Relaxed structures: I4/mcm Fe2B(101) on Fm-3m ZrC(100)

4 cells of Fe2B(101) on 6 of ZrC(100), with [10-1] along [011]; the film is strained by +0.7% and −1.8% in the plane and +0.6% along its normal. The learned potential PET-MAD placed the film on the substrate, for up to three pairs of terminations. DFT then relaxed up to 6 Å on each side of the interface, with the rest of the substrate held and the rest of the film rigid, and the same atoms of each slab alone.

The interface (28 B, 30 C, 56 Fe and 30 Zr atoms), relaxed in r2SCAN+rVV10:
144
Lattice="6.6543 0 0 0 9.9815 0 0 0 35.84" pbc="T T F"
C 1.662 1.66 7.097
C 4.989 1.66 7.097
C 1.662 4.987 7.097
C 4.989 4.987 7.097
C 1.662 8.315 7.097
C 4.989 8.315 7.097
Zr 3.324 -0.001 7.173
Zr 6.652 -0.001 7.173
Zr 3.324 3.326 7.173
Zr 6.652 3.326 7.173
Zr 3.324 6.653 7.173
Zr 6.652 6.653 7.173
C 3.324 3.325 9.427
C 6.651 3.325 9.427
C 3.324 6.652 9.427
C 6.651 6.652 9.427
C 3.324 9.98 9.427
C 6.651 9.98 9.427
Zr 1.662 1.665 9.465
Zr 4.989 1.665 9.465
Zr 1.662 4.992 9.465
Zr 4.989 4.992 9.465
Zr 1.662 8.319 9.465
Zr 4.989 8.319 9.465
Zr 0 0 11.786
Zr 3.327 0 11.786
C 1.664 1.664 11.786
C 4.991 1.664 11.786
Zr 0 3.327 11.786
Zr 3.327 3.327 11.786
C 1.664 4.991 11.786
C 4.991 4.991 11.786
Zr 0 6.654 11.786
Zr 3.327 6.654 11.786
C 1.664 8.318 11.786
C 4.991 8.318 11.786
Zr 1.68 1.63 14.143
Zr 4.994 1.622 14.051
C 3.336 3.276 14.135
Zr 4.986 4.942 14.12
Zr 1.64 4.952 14.123
C 6.64 6.62 14.131
Zr 1.672 8.266 14.128
Zr 4.975 8.294 14.133
C 6.635 3.266 14.164
C 3.321 6.625 14.155
C 3.345 9.949 14.197
C 6.64 9.949 14.159
Zr 3.278 3.334 16.415
C 4.974 4.892 16.415
Zr 3.301 6.543 16.406
Zr 6.596 6.574 16.412
Zr 0.09 9.88 16.393
C 1.724 1.639 16.465
Zr 6.636 3.249 16.47
C 1.616 4.886 16.46
C 1.643 8.178 16.485
Zr 3.271 9.89 16.562
C 4.975 8.255 16.693
C 5.147 1.435 17.14
Fe 5.056 4.873 18.338
B 6.28 1.415 18.383
Fe 1.747 2.047 18.39
Fe 1.678 7.598 18.388
Fe 5.121 9.618 18.435
Fe 1.354 4.847 18.479
Fe 4.565 7.331 18.745
Fe 4.415 2.238 18.834
B 3.199 3.865 18.842
B 6.554 6.355 18.856
B 3.159 8.918 18.953
Fe 1.109 9.811 19.056
Fe 6.51 3.087 19.837
Fe 3.144 5.646 19.957
Fe 3.176 0.625 20.054
Fe 6.455 8.075 20.061
B 4.474 3.898 20.213
B 1.132 6.38 20.188
B 4.464 8.891 20.306
B 1.231 1.43 20.405
Fe 5.836 0.623 20.519
Fe 2.477 3.085 20.565
Fe 5.808 5.533 20.558
Fe 2.478 8.019 20.631
Fe 4.51 2.242 21.62
Fe 1.189 4.74 21.602
Fe 4.534 7.221 21.639
Fe 1.181 9.715 21.668
B 2.512 1.406 21.929
B 5.871 3.882 21.888
B 5.858 8.904 21.931
B 2.588 6.371 21.974
Fe 0.512 2.249 22.171
Fe 3.873 4.706 22.152
Fe 0.557 7.2 22.178
Fe 3.867 9.713 22.199
Fe 5.881 0.58 23.275
Fe 2.544 3.071 23.269
Fe 5.869 5.554 23.269
Fe 2.551 8.052 23.291
B 3.887 1.396 23.54
B 0.559 3.891 23.54
B 3.887 6.386 23.54
B 0.559 8.882 23.54
Fe 1.897 0.562 23.811
Fe 5.224 3.057 23.811
Fe 1.897 5.553 23.811
Fe 5.224 8.048 23.811
Fe 0.583 2.229 24.903
Fe 3.91 4.725 24.903
Fe 0.583 7.22 24.903
Fe 3.91 9.715 24.903
B 5.247 1.396 25.174
B 1.92 3.891 25.174
B 5.247 6.386 25.174
B 1.92 8.882 25.174
Fe 3.257 2.229 25.445
Fe 6.584 4.725 25.445
Fe 3.257 7.22 25.445
Fe 6.584 9.715 25.445
Fe 1.943 0.562 26.537
Fe 5.27 3.057 26.537
Fe 1.943 5.553 26.537
Fe 5.27 8.048 26.537
B 6.607 1.396 26.808
B 3.28 3.891 26.808
B 6.607 6.386 26.808
B 3.28 8.882 26.808
Fe 4.617 0.562 27.079
Fe 1.29 3.057 27.079
Fe 4.617 5.553 27.079
Fe 1.29 8.048 27.079
Fe 3.304 2.229 28.171
Fe 6.631 4.725 28.171
Fe 3.304 7.22 28.171
Fe 6.631 9.715 28.171
B 1.313 1.396 28.442
B 4.641 3.891 28.442
B 1.313 6.386 28.442
B 4.641 8.882 28.442
Fe 5.978 2.229 28.714
Fe 2.651 4.725 28.714
Fe 5.978 7.22 28.714
Fe 2.651 9.715 28.714

The strained slab of I4/mcm Fe2B(101) alone (28 B and 56 Fe atoms), relaxed in r2SCAN+rVV10:
84
Lattice="6.6543 0 0 0 9.9815 0 0 0 24" pbc="T T F"
Fe 1.804 2.05 6.887
Fe 5.131 4.546 6.887
Fe 1.804 7.041 6.887
Fe 5.131 9.537 6.887
B 6.497 1.188 7.248
B 3.169 3.683 7.248
B 6.497 6.179 7.248
B 3.169 8.674 7.248
Fe 4.444 2.037 7.325
Fe 1.117 4.532 7.325
Fe 4.444 7.028 7.325
Fe 1.117 9.523 7.325
Fe 3.094 0.394 8.433
Fe 6.421 2.889 8.433
Fe 3.094 5.385 8.433
Fe 6.421 7.88 8.433
B 1.062 1.169 8.715
B 4.389 3.664 8.715
B 1.062 6.159 8.715
B 4.389 8.655 8.715
Fe 5.749 0.328 9.038
Fe 2.422 2.823 9.038
Fe 5.749 5.319 9.038
Fe 2.422 7.814 9.038
Fe 4.474 2.017 10.097
Fe 1.147 4.513 10.097
Fe 4.474 7.008 10.097
Fe 1.147 9.503 10.097
B 2.511 1.171 10.399
B 5.838 3.666 10.399
B 2.511 6.162 10.399
B 5.838 8.657 10.399
Fe 0.498 2 10.63
Fe 3.825 4.495 10.63
Fe 0.498 6.991 10.63
Fe 3.825 9.486 10.63
Fe 5.828 0.354 11.74
Fe 2.501 2.85 11.74
Fe 5.828 5.345 11.74
Fe 2.501 7.841 11.74
B 3.84 1.179 12
B 0.513 3.674 12
B 3.84 6.17 12
B 0.513 8.665 12
Fe 1.85 0.345 12.271
Fe 5.177 2.841 12.271
Fe 1.85 5.336 12.271
Fe 5.177 7.831 12.271
Fe 0.536 2.012 13.363
Fe 3.863 4.508 13.363
Fe 0.536 7.003 13.363
Fe 3.863 9.498 13.363
B 5.2 1.179 13.634
B 1.873 3.674 13.634
B 5.2 6.17 13.634
B 1.873 8.665 13.634
Fe 3.21 2.012 13.905
Fe 6.538 4.508 13.905
Fe 3.21 7.003 13.905
Fe 6.538 9.498 13.905
Fe 1.896 0.345 14.997
Fe 5.224 2.841 14.997
Fe 1.896 5.336 14.997
Fe 5.224 7.831 14.997
B 6.561 1.179 15.268
B 3.234 3.674 15.268
B 6.561 6.17 15.268
B 3.234 8.665 15.268
Fe 4.571 0.345 15.539
Fe 1.244 2.841 15.539
Fe 4.571 5.336 15.539
Fe 1.244 7.831 15.539
Fe 3.257 2.012 16.631
Fe 6.584 4.508 16.631
Fe 3.257 7.003 16.631
Fe 6.584 9.498 16.631
B 1.267 1.179 16.902
B 4.594 3.674 16.902
B 1.267 6.17 16.902
B 4.594 8.665 16.902
Fe 5.931 2.012 17.174
Fe 2.604 4.508 17.174
Fe 5.931 7.003 17.174
Fe 2.604 9.498 17.174
